Relaxed crystal structures

LaSb3O9 (Cmcm), relaxed in r2SCAN:
{"group": "Cmcm", "cell": {"a": 6.556, "b": 8.894, "c": 11.816}, "sites": [["La", "4c", 0, 0.2552, 0.25], ["Sb", "4a", 0, 0, 0], ["Sb", "8f", 0, 0.3783, 0.5917], ["O", "4c", 0, 0.5607, 0.25], ["O", "8f", 0, 0.1638, 0.6151], ["O", "8f", 0, 0.3961, 0.074], ["O", "16h", 0.196, 0.112, 0.0984]]}

IrP3O9 (P-1), relaxed in r2SCAN:
{"group": "P-1", "cell": {"a": 5.012, "b": 7.053, "c": 10.382, "alpha": 98.48, "beta": 92.13, "gamma": 92.15}, "sites": [["Ir", "1a", 0, 0, 0], ["Ir", "1g", 0, 0.5, 0.5], ["P", "2i", 0.2363, 0.3076, 0.2303], ["P", "2i", 0.4767, 0.0478, 0.8202], ["P", "2i", 0.4997, 0.3349, 0.6411], ["O", "2i", 0.0858, 0.2925, 0.3505], ["O", "2i", 0.0904, 0.2688, 0.1003], ["O", "2i", 0.1873, 0.0789, 0.8429], ["O", "2i", 0.2042, 0.3538, 0.6254], ["O", "2i", 0.3297, 0.8779, 0.0689], ["O", "2i", 0.3385, 0.6613, 0.4769], ["O", "2i", 0.3807, 0.5133, 0.2387], ["O", "2i", 0.452, 0.8608, 0.3062], ["O", "2i", 0.485, 0.1721, 0.2305]]}

ScP3O9 (P-1), relaxed in r2SCAN:
{"group": "P-1", "cell": {"a": 5.287, "b": 6.999, "c": 10.77, "alpha": 98.19, "beta": 92.4, "gamma": 92.41}, "sites": [["Sc", "1a", 0, 0, 0], ["Sc", "1g", 0, 0.5, 0.5], ["P", "2i", 0.2472, 0.3194, 0.2296], ["P", "2i", 0.4822, 0.0332, 0.8149], ["P", "2i", 0.5086, 0.3263, 0.6425], ["O", "2i", 0.0994, 0.3117, 0.3439], ["O", "2i", 0.1123, 0.2681, 0.1045], ["O", "2i", 0.2159, 0.0601, 0.85], ["O", "2i", 0.2371, 0.3616, 0.6169], ["O", "2i", 0.3128, 0.8966, 0.0876], ["O", "2i", 0.3144, 0.6696, 0.4615], ["O", "2i", 0.3848, 0.5276, 0.2358], ["O", "2i", 0.4671, 0.8758, 0.3095], ["O", "2i", 0.4884, 0.1891, 0.2366]]}

YSb3O9 (P21/m), relaxed in r2SCAN:
{"group": "P2_1/m", "cell": {"a": 5.32, "b": 7.409, "c": 8.081, "beta": 93.74}, "sites": [["Y", "2e", 0.0338, 0.25, 0.4347], ["Sb", "2a", 0, 0, 0], ["Sb", "4f", 0.4702, 0.0052, 0.6981], ["O", "2e", 0.1157, 0.25, 0.9844], ["O", "2e", 0.3375, 0.25, 0.6557], ["O", "2e", 0.4099, 0.25, 0.3097], ["O", "4f", 0.1444, 0.5615, 0.7797], ["O", "4f", 0.2632, 0.5409, 0.4719], ["O", "4f", 0.3227, 0.5661, 0.1135]]}
